Relaxed structures from a DFT study of the reaction O-H* + O-Sn(NMe2)3* → (O)2Sn(NMe2)2* + HNMe2 (later ligand exchange; following O-H* + Sn(NMe2)4 → O-Sn(NMe2)3* + HNMe2; the grafted Sn is bonded to one O and one OH of the surface) on hydroxylated wurtzite ZnO(0001), with 5.6 bridging OH per nm²

They can include metastable forms and reference structures, such as a clean host or a free molecule. Learned potentials proposed many of the starting structures, and made any amorphous part.

A slab (C4H22N2O54SnZn48), relaxed in r2SCAN+rVV10 with the first 54 atoms held:
131
Lattice="11.174 0 0 -5.587 9.677 0 0 0 30" pbc="T T F"
H 0.863 1.576 6
H 6.45 1.576 6
H 0.863 4.802 6
H 6.45 4.802 6
H 0.863 8.027 6
H 6.45 8.027 6
O 0.86 1.577 6.964
O 6.447 1.577 6.964
O 3.672 3.197 6.997
O 9.259 3.197 6.997
O 0.86 4.803 6.964
O 6.447 4.803 6.964
O -1.915 6.423 6.997
O 3.672 6.423 6.997
O 0.86 8.028 6.964
O 6.447 8.029 6.964
O -1.915 9.648 6.997
O 3.672 9.648 6.997
Zn 4.475 1.585 7.592
Zn 10.062 1.585 7.592
Zn 1.898 3.19 7.626
Zn 7.486 3.19 7.626
Zn -1.112 4.81 7.592
Zn 4.475 4.81 7.592
Zn -3.688 6.416 7.626
Zn 1.898 6.416 7.626
Zn -1.112 8.036 7.592
Zn 4.475 8.036 7.592
Zn -3.688 9.642 7.626
Zn 1.898 9.642 7.626
O 4.606 1.587 9.586
O 10.193 1.587 9.586
O 1.752 3.179 9.559
O 7.339 3.179 9.559
O -0.981 4.812 9.586
O 4.606 4.812 9.586
O 1.752 6.405 9.559
O 7.339 6.405 9.559
O -0.981 8.038 9.586
O 4.606 8.038 9.586
O -3.836 9.63 9.559
O 1.752 9.63 9.559
Zn 3.638 3.2 10.166
Zn 9.225 3.2 10.166
Zn -1.949 6.425 10.166
Zn 3.638 6.425 10.166
Zn -1.949 9.651 10.166
Zn 3.638 9.651 10.166
Zn 0.864 1.565 10.272
Zn 6.451 1.565 10.272
Zn 0.864 4.791 10.272
Zn 6.451 4.79 10.272
Zn 0.864 8.016 10.272
Zn 6.451 8.016 10.272
O 3.594 3.169 12.126
O 9.181 3.216 12.126
O 3.591 6.393 12.149
O -1.974 6.474 12.117
O -1.974 9.588 12.116
O 3.591 9.669 12.149
O 0.868 1.568 12.226
O 6.488 1.608 12.231
O 0.901 4.768 12.231
O 6.455 4.808 12.226
O 6.407 8.026 12.199
O 0.903 8.026 12.259
Zn 4.556 1.543 12.658
Zn 10.136 1.613 12.726
Zn -1.031 4.843 12.658
Zn 4.549 4.773 12.727
Zn 4.519 8.031 12.723
Zn -1 8.031 12.835
Zn 1.804 3.15 12.945
Zn 7.391 3.226 12.946
Zn 1.779 6.385 12.944
Zn 7.379 6.445 12.861
Zn -3.795 9.606 12.86
Zn 1.779 9.668 12.944
O 4.545 1.439 14.558
O -1.042 4.943 14.559
O 10.11 1.702 14.674
O 4.523 4.68 14.674
O 4.415 8.03 14.666
O 7.349 6.508 14.809
O -0.914 8.029 14.788
O -3.825 9.547 14.809
O 7.375 0.085 14.977
O 1.816 3.059 14.97
O 7.404 3.32 14.97
O 1.788 6.295 14.977
Zn 9.308 0.05 15.34
Zn 3.721 6.332 15.34
Zn 0.749 1.441 15.427
Zn 6.29 1.72 15.441
Zn 3.753 3.031 15.414
Zn -1.835 3.351 15.414
Zn 0.704 4.659 15.441
Zn 6.335 4.938 15.427
Zn -1.954 6.445 15.415
Zn -1.953 9.614 15.415
Zn 0.907 8.028 15.511
Zn 6.235 8.028 15.533
O 10.938 0.032 16.65
O 5.351 6.351 16.649
O 5.138 2.643 16.843
O -0.45 3.739 16.844
O 3.883 0.038 17.324
O -1.708 6.346 17.325
H 4.749 1.91 17.353
H -0.84 4.474 17.353
H 10.916 0.148 17.604
H 5.329 6.237 17.604
N 0.962 8.027 17.568
H 6.693 0.45 17.78
H 1.102 5.927 17.779
H 2.663 6.78 17.817
H 2.666 9.27 17.82
C 1.609 6.831 18.125
Sn -1.136 8.03 18.085
C 1.611 9.222 18.126
H 1.582 6.843 19.222
H 1.583 9.21 19.223
N -1.078 8.032 20.108
H 4.374 0.448 20.215
H -1.218 5.939 20.223
C -1.455 6.824 20.816
C -1.451 9.243 20.812
H -2.529 6.785 21.059
H -2.525 9.286 21.055
H -0.904 6.757 21.764
H -0.899 9.313 21.759

A slab (C4H22N2O54SnZn48), relaxed in r2SCAN+rVV10 with the first 54 atoms held:
131
Lattice="11.174 0 0 -5.587 9.677 0 0 0 30" pbc="T T F"
H 0.863 1.576 6
H 6.45 1.576 6
H 0.863 4.802 6
H 6.45 4.802 6
H 0.863 8.027 6
H 6.45 8.027 6
O 0.86 1.577 6.964
O 6.447 1.577 6.964
O 3.672 3.197 6.997
O 9.259 3.197 6.997
O 0.86 4.803 6.964
O 6.447 4.803 6.964
O -1.915 6.423 6.997
O 3.672 6.423 6.997
O 0.86 8.028 6.964
O 6.447 8.029 6.964
O -1.915 9.648 6.997
O 3.672 9.648 6.997
Zn 4.475 1.585 7.592
Zn 10.062 1.585 7.592
Zn 1.898 3.19 7.626
Zn 7.486 3.19 7.626
Zn -1.112 4.81 7.592
Zn 4.475 4.81 7.592
Zn -3.688 6.416 7.626
Zn 1.898 6.416 7.626
Zn -1.112 8.036 7.592
Zn 4.475 8.036 7.592
Zn -3.688 9.642 7.626
Zn 1.898 9.642 7.626
O 4.606 1.587 9.586
O 10.193 1.587 9.586
O 1.752 3.179 9.559
O 7.339 3.179 9.559
O -0.981 4.812 9.586
O 4.606 4.812 9.586
O 1.752 6.405 9.559
O 7.339 6.405 9.559
O -0.981 8.038 9.586
O 4.606 8.038 9.586
O -3.836 9.63 9.559
O 1.752 9.63 9.559
Zn 3.638 3.2 10.166
Zn 9.225 3.2 10.166
Zn -1.949 6.425 10.166
Zn 3.638 6.425 10.166
Zn -1.949 9.651 10.166
Zn 3.638 9.651 10.166
Zn 0.864 1.565 10.272
Zn 6.451 1.565 10.272
Zn 0.864 4.791 10.272
Zn 6.451 4.79 10.272
Zn 0.864 8.016 10.272
Zn 6.451 8.016 10.272
O 3.612 3.168 12.116
O 9.189 3.225 12.137
O 3.591 6.389 12.144
O -1.965 6.459 12.129
O -1.995 9.586 12.122
O 3.581 9.655 12.14
O 0.867 1.569 12.212
O 6.493 1.605 12.228
O 0.892 4.773 12.241
O 6.461 4.814 12.223
O 6.417 8.041 12.202
O 0.89 8.028 12.261
Zn 4.558 1.533 12.65
Zn 10.138 1.595 12.701
Zn -1.029 4.843 12.71
Zn 4.555 4.774 12.722
Zn 4.526 8.027 12.713
Zn -1.014 8.036 12.84
Zn 1.817 3.141 12.915
Zn 7.386 3.226 12.934
Zn 1.782 6.394 12.934
Zn 7.38 6.455 12.859
Zn -3.811 9.628 12.908
Zn 1.776 9.664 12.948
O 4.565 1.424 14.547
O 10.088 1.64 14.634
O -1.026 4.917 14.646
O 4.421 8.006 14.649
O 4.541 4.683 14.665
O 7.347 6.524 14.805
O -0.947 8.026 14.796
O 1.875 3.064 14.906
O -3.87 9.616 14.859
O 7.363 0.065 14.982
O 7.402 3.32 14.965
O 1.791 6.305 14.974
Zn 9.297 0.008 15.336
Zn 3.728 6.323 15.336
Zn 6.298 1.709 15.441
Zn 3.782 3.025 15.393
Zn -1.843 3.286 15.351
Zn 0.77 4.632 15.372
Zn 6.343 4.951 15.429
Zn -1.983 9.632 15.408
Zn -1.97 6.443 15.457
Zn 0.875 8.023 15.512
Zn 6.231 8.049 15.536
Zn 0.688 1.528 15.555
O -0.222 3.293 16.659
O 5.347 6.345 16.653
O 5.288 9.659 16.68
O 5.154 2.642 16.836
O 3.891 0.114 17.313
H 4.752 1.898 17.326
O -1.851 6.429 17.367
H 10.821 0.003 17.64
H -0.357 3.496 17.589
H 5.333 6.225 17.607
N 0.901 7.994 17.572
H 6.742 0.402 17.807
H 0.907 5.894 17.757
H 2.525 6.64 17.799
H 2.668 9.143 17.832
C 1.477 6.757 18.113
Sn -1.197 8.091 18.089
C 1.613 9.145 18.143
H 1.454 6.756 19.211
H 1.586 9.122 19.24
N -1.146 8.126 20.118
H 4.508 0.548 20.189
H -1.507 6.063 20.264
C -1.683 6.981 20.828
C -1.447 9.382 20.778
H -2.526 9.537 20.94
H -2.768 7.056 21.01
H -1.196 6.882 21.807
H -0.961 9.416 21.762

A slab (C4H22N2O54SnZn48), relaxed in r2SCAN+rVV10 with the first 54 atoms held:
131
Lattice="11.174 0 0 -5.587 9.677 0 0 0 30" pbc="T T F"
H 0.863 1.576 6
H 6.45 1.576 6
H 0.863 4.802 6
H 6.45 4.802 6
H 0.863 8.027 6
H 6.45 8.027 6
O 0.86 1.577 6.964
O 6.447 1.577 6.964
O 3.672 3.197 6.997
O 9.259 3.197 6.997
O 0.86 4.803 6.964
O 6.447 4.803 6.964
O -1.915 6.423 6.997
O 3.672 6.423 6.997
O 0.86 8.028 6.964
O 6.447 8.029 6.964
O -1.915 9.648 6.997
O 3.672 9.648 6.997
Zn 4.475 1.585 7.592
Zn 10.062 1.585 7.592
Zn 1.898 3.19 7.626
Zn 7.486 3.19 7.626
Zn -1.112 4.81 7.592
Zn 4.475 4.81 7.592
Zn -3.688 6.416 7.626
Zn 1.898 6.416 7.626
Zn -1.112 8.036 7.592
Zn 4.475 8.036 7.592
Zn -3.688 9.642 7.626
Zn 1.898 9.642 7.626
O 4.606 1.587 9.586
O 10.193 1.587 9.586
O 1.752 3.179 9.559
O 7.339 3.179 9.559
O -0.981 4.812 9.586
O 4.606 4.812 9.586
O 1.752 6.405 9.559
O 7.339 6.405 9.559
O -0.981 8.038 9.586
O 4.606 8.038 9.586
O -3.836 9.63 9.559
O 1.752 9.63 9.559
Zn 3.638 3.2 10.166
Zn 9.225 3.2 10.166
Zn -1.949 6.425 10.166
Zn 3.638 6.425 10.166
Zn -1.949 9.651 10.166
Zn 3.638 9.651 10.166
Zn 0.864 1.565 10.272
Zn 6.451 1.565 10.272
Zn 0.864 4.791 10.272
Zn 6.451 4.79 10.272
Zn 0.864 8.016 10.272
Zn 6.451 8.016 10.272
O 3.594 3.169 12.126
O 9.181 3.216 12.126
O 3.591 6.392 12.15
O -1.974 6.475 12.117
O -1.974 9.588 12.117
O 3.591 9.669 12.15
O 0.868 1.567 12.226
O 6.488 1.607 12.232
O 0.901 4.768 12.232
O 6.455 4.807 12.226
O 6.407 8.027 12.199
O 0.903 8.026 12.259
Zn 4.556 1.542 12.658
Zn 10.137 1.612 12.726
Zn -1.03 4.843 12.656
Zn 4.55 4.773 12.726
Zn 4.519 8.031 12.723
Zn -1 8.031 12.834
Zn 1.804 3.15 12.945
Zn 7.391 3.226 12.945
Zn 1.779 6.385 12.944
Zn 7.379 6.446 12.859
Zn -3.794 9.606 12.86
Zn 1.779 9.667 12.945
O 4.546 1.439 14.559
O -1.041 4.942 14.558
O 10.111 1.7 14.675
O 4.524 4.68 14.674
O 4.415 8.028 14.665
O 7.348 6.508 14.807
O -0.914 8.029 14.788
O -3.823 9.546 14.809
O 7.375 0.083 14.979
O 1.817 3.058 14.97
O 7.404 3.32 14.97
O 1.788 6.295 14.979
Zn 9.309 0.049 15.339
Zn 3.722 6.331 15.338
Zn 0.749 1.44 15.427
Zn 6.291 1.72 15.439
Zn 3.753 3.031 15.413
Zn -1.834 3.35 15.412
Zn 0.704 4.659 15.44
Zn 6.335 4.938 15.43
Zn -1.954 6.444 15.411
Zn -1.952 9.613 15.415
Zn 0.906 8.027 15.512
Zn 6.235 8.027 15.533
O 10.939 0.028 16.649
O 5.353 6.349 16.65
O 5.14 2.647 16.842
O -0.449 3.738 16.843
O 3.883 0.035 17.324
O -1.715 6.346 17.32
H 4.751 1.917 17.358
H -0.839 4.47 17.354
H 10.925 0.137 17.604
H 5.339 6.241 17.605
N 0.965 8.027 17.572
H 6.688 0.449 17.788
H 1.097 5.927 17.789
H 2.663 6.772 17.81
H 2.666 9.279 17.805
C 1.612 6.83 18.125
Sn -1.148 8.027 18.083
C 1.615 9.222 18.123
H 1.599 6.84 19.223
H 1.606 9.212 19.221
N -1.333 8.005 20.083
H -1.402 5.916 20.165
H 4.372 0.412 20.252
C -1.225 6.769 20.823
C -1.118 9.195 20.873
H -0.238 6.641 21.296
H -0.124 9.215 21.349
H -1.975 6.732 21.626
H -1.863 9.267 21.677

A slab (C4H22N2O54SnZn48), relaxed in r2SCAN+rVV10 with the first 54 atoms held:
131
Lattice="11.174 0 0 -5.587 9.677 0 0 0 30" pbc="T T F"
H 0.863 1.576 6
H 6.45 1.576 6
H 0.863 4.802 6
H 6.45 4.802 6
H 0.863 8.027 6
H 6.45 8.027 6
O 0.86 1.577 6.964
O 6.447 1.577 6.964
O 3.672 3.197 6.997
O 9.259 3.197 6.997
O 0.86 4.803 6.964
O 6.447 4.803 6.964
O -1.915 6.423 6.997
O 3.672 6.423 6.997
O 0.86 8.028 6.964
O 6.447 8.029 6.964
O -1.915 9.648 6.997
O 3.672 9.648 6.997
Zn 4.475 1.585 7.592
Zn 10.062 1.585 7.592
Zn 1.898 3.19 7.626
Zn 7.486 3.19 7.626
Zn -1.112 4.81 7.592
Zn 4.475 4.81 7.592
Zn -3.688 6.416 7.626
Zn 1.898 6.416 7.626
Zn -1.112 8.036 7.592
Zn 4.475 8.036 7.592
Zn -3.688 9.642 7.626
Zn 1.898 9.642 7.626
O 4.606 1.587 9.586
O 10.193 1.587 9.586
O 1.752 3.179 9.559
O 7.339 3.179 9.559
O -0.981 4.812 9.586
O 4.606 4.812 9.586
O 1.752 6.405 9.559
O 7.339 6.405 9.559
O -0.981 8.038 9.586
O 4.606 8.038 9.586
O -3.836 9.63 9.559
O 1.752 9.63 9.559
Zn 3.638 3.2 10.166
Zn 9.225 3.2 10.166
Zn -1.949 6.425 10.166
Zn 3.638 6.425 10.166
Zn -1.949 9.651 10.166
Zn 3.638 9.651 10.166
Zn 0.864 1.565 10.272
Zn 6.451 1.565 10.272
Zn 0.864 4.791 10.272
Zn 6.451 4.79 10.272
Zn 0.864 8.016 10.272
Zn 6.451 8.016 10.272
O 3.594 3.169 12.126
O 9.181 3.216 12.126
O 3.591 6.392 12.15
O -1.974 6.474 12.116
O -1.974 9.588 12.116
O 3.591 9.669 12.15
O 0.868 1.568 12.226
O 6.489 1.607 12.231
O 0.902 4.768 12.231
O 6.454 4.807 12.226
O 6.406 8.026 12.198
O 0.903 8.026 12.259
Zn 4.557 1.543 12.657
Zn 10.136 1.613 12.727
Zn -1.03 4.843 12.657
Zn 4.549 4.773 12.727
Zn 4.519 8.031 12.723
Zn -1 8.031 12.835
Zn 1.804 3.15 12.946
Zn 7.391 3.226 12.946
Zn 1.779 6.385 12.946
Zn 7.379 6.445 12.859
Zn -3.795 9.606 12.86
Zn 1.779 9.667 12.945
O 4.545 1.439 14.558
O -1.041 4.942 14.558
O 10.11 1.702 14.675
O 4.523 4.68 14.675
O 4.415 8.03 14.665
O 7.349 6.508 14.807
O -0.914 8.029 14.788
O -3.825 9.547 14.808
O 7.374 0.084 14.98
O 1.816 3.059 14.971
O 7.404 3.32 14.97
O 1.788 6.295 14.98
Zn 9.309 0.05 15.34
Zn 3.722 6.332 15.34
Zn 0.749 1.44 15.428
Zn 6.29 1.72 15.441
Zn 3.753 3.03 15.414
Zn -1.834 3.351 15.414
Zn 0.703 4.659 15.441
Zn 6.336 4.939 15.428
Zn -1.954 6.445 15.411
Zn -1.953 9.614 15.412
Zn 0.906 8.028 15.514
Zn 6.235 8.028 15.533
O 10.939 0.031 16.649
O 5.353 6.352 16.648
O 5.138 2.641 16.844
O -0.451 3.741 16.844
O 3.877 0.036 17.322
O -1.714 6.345 17.321
H 4.747 1.907 17.353
H -0.842 4.476 17.352
H 10.925 0.14 17.604
H 5.339 6.245 17.604
N 0.961 8.028 17.575
H 6.682 0.45 17.791
H 1.093 5.929 17.791
H 2.66 6.774 17.815
H 2.661 9.281 17.812
C 1.608 6.832 18.129
Sn -1.152 8.029 18.083
C 1.609 9.224 18.128
H 1.593 6.843 19.227
H 1.597 9.213 19.226
N -1.345 8.024 20.082
H 4.289 0.435 20.217
H -1.343 5.934 20.197
C -1.205 6.804 20.843
C -1.179 9.233 20.854
H -0.22 6.717 21.331
H -0.192 9.293 21.343
H -1.964 6.753 21.636
H -1.936 9.294 21.648

A slab (C4H22N2O54SnZn48), relaxed in r2SCAN+rVV10 with the first 54 atoms held:
131
Lattice="11.174 0 0 -5.587 9.677 0 0 0 30" pbc="T T F"
H 0.863 1.576 6
H 6.45 1.576 6
H 0.863 4.802 6
H 6.45 4.802 6
H 0.863 8.027 6
H 6.45 8.027 6
O 0.86 1.577 6.964
O 6.447 1.577 6.964
O 3.672 3.197 6.997
O 9.259 3.197 6.997
O 0.86 4.803 6.964
O 6.447 4.803 6.964
O -1.915 6.423 6.997
O 3.672 6.423 6.997
O 0.86 8.028 6.964
O 6.447 8.029 6.964
O -1.915 9.648 6.997
O 3.672 9.648 6.997
Zn 4.475 1.585 7.592
Zn 10.062 1.585 7.592
Zn 1.898 3.19 7.626
Zn 7.486 3.19 7.626
Zn -1.112 4.81 7.592
Zn 4.475 4.81 7.592
Zn -3.688 6.416 7.626
Zn 1.898 6.416 7.626
Zn -1.112 8.036 7.592
Zn 4.475 8.036 7.592
Zn -3.688 9.642 7.626
Zn 1.898 9.642 7.626
O 4.606 1.587 9.586
O 10.193 1.587 9.586
O 1.752 3.179 9.559
O 7.339 3.179 9.559
O -0.981 4.812 9.586
O 4.606 4.812 9.586
O 1.752 6.405 9.559
O 7.339 6.405 9.559
O -0.981 8.038 9.586
O 4.606 8.038 9.586
O -3.836 9.63 9.559
O 1.752 9.63 9.559
Zn 3.638 3.2 10.166
Zn 9.225 3.2 10.166
Zn -1.949 6.425 10.166
Zn 3.638 6.425 10.166
Zn -1.949 9.651 10.166
Zn 3.638 9.651 10.166
Zn 0.864 1.565 10.272
Zn 6.451 1.565 10.272
Zn 0.864 4.791 10.272
Zn 6.451 4.79 10.272
Zn 0.864 8.016 10.272
Zn 6.451 8.016 10.272
O 3.594 3.169 12.126
O 9.181 3.216 12.126
O 3.592 6.392 12.15
O -1.973 6.475 12.116
O -1.973 9.588 12.116
O 3.592 9.67 12.15
O 0.868 1.568 12.226
O 6.489 1.607 12.231
O 0.902 4.768 12.231
O 6.455 4.807 12.226
O 6.407 8.026 12.199
O 0.904 8.026 12.259
Zn 4.557 1.543 12.657
Zn 10.137 1.613 12.727
Zn -1.03 4.843 12.657
Zn 4.55 4.772 12.727
Zn 4.519 8.031 12.723
Zn -0.999 8.031 12.834
Zn 1.804 3.15 12.946
Zn 7.392 3.225 12.946
Zn 1.78 6.385 12.945
Zn 7.38 6.445 12.859
Zn -3.794 9.606 12.859
Zn 1.78 9.668 12.945
O 4.546 1.439 14.557
O -1.04 4.943 14.558
O 10.111 1.703 14.675
O 4.524 4.679 14.675
O 4.416 8.03 14.666
O 7.351 6.508 14.807
O -0.912 8.03 14.787
O -3.825 9.546 14.807
O 7.377 0.084 14.979
O 1.817 3.059 14.971
O 7.404 3.32 14.971
O 1.79 6.295 14.979
Zn 9.31 0.05 15.342
Zn 3.724 6.332 15.341
Zn 0.75 1.44 15.426
Zn 6.291 1.72 15.441
Zn 3.754 3.03 15.415
Zn -1.833 3.352 15.415
Zn 0.704 4.66 15.442
Zn 6.337 4.938 15.427
Zn -1.952 6.445 15.412
Zn -1.953 9.613 15.412
Zn 0.908 8.028 15.511
Zn 6.236 8.028 15.53
O 10.938 0.032 16.649
O 5.353 6.351 16.648
O 5.136 2.637 16.845
O -0.451 3.746 16.846
O 3.876 0.036 17.321
H -0.843 4.484 17.35
O -1.707 6.346 17.322
H 4.745 1.902 17.351
H 10.922 0.145 17.604
H 5.338 6.244 17.603
N 0.967 8.029 17.572
H 6.685 0.451 17.79
H 1.097 5.93 17.79
H 2.665 6.773 17.806
H 2.666 9.285 17.803
C 1.614 6.833 18.124
Sn -1.146 8.03 18.083
C 1.615 9.226 18.124
H 1.605 6.845 19.222
H 1.608 9.213 19.222
N -1.337 8.035 20.084
H 4.256 0.448 20.2
H -1.27 5.947 20.219
C -1.17 9.255 20.841
C -1.138 6.827 20.852
H -0.137 6.774 21.312
H -0.169 9.342 21.295
H -1.872 6.762 21.668
H -1.902 9.306 21.659
